Relaxed surfaces of Ni3RhSb8 (P2/m)

Miller indices refer to the conventional cell with roughly a = 5.2 Å, b = 3.8 Å, c = 12.8 Å, beta = 90.0°. A slab's termination, or an adsorbate's site, needn't be the most stable one. Unless it was free, the lattice is the bulk crystal's, which may come from another functional.

A (110) slab with C added as an adsorbate (CNi9Rh3Sb24), relaxed in r2SCAN with the first 20 atoms held:
37
Lattice="6.501 0 0 0.0069 12.7456 0 0 0 21.9479" pbc="T T F"
Sb 1.511 5.392 6.117
Sb 4.742 4.05 6.198
Sb 4.744 10.517 6.231
Sb 1.485 11.817 6.184
Ni 2.526 3.193 6.94
Ni 2.522 9.649 6.977
Ni 5.788 12.694 6.993
Rh 5.774 6.303 7.05
Sb 3.467 0.848 7.218
Sb 0.217 2.293 7.23
Sb 3.387 7.275 7.196
Sb 0.23 8.736 7.277
Sb 3.224 4.058 9.114
Sb 0.051 5.39 9.226
Sb 3.243 10.499 9.164
Sb 6.484 11.839 9.172
Ni 4.188 0.001 9.724
Ni 0.947 3.131 9.708
Rh 4.191 6.374 9.724
Ni 0.935 9.617 9.74
Sb 5.153 8.677 10.171
Sb 1.904 0.913 10.294
Sb 5.14 2.255 10.269
Sb 1.85 7.306 10.418
Sb 1.439 3.976 12.203
Sb 4.582 5.468 12.245
Ni 5.96 9.705 12.207
Sb 1.768 10.492 12.234
Sb 4.889 11.976 12.174
Ni 2.556 0.074 12.503
Ni 5.647 3.101 12.52
Rh 2.156 6.418 12.755
C 4.941 8.799 13.243
Sb 0.334 0.981 13.324
Sb 3.478 2.259 13.3
Sb 6.323 7.148 13.707
Sb 2.988 8.587 13.97
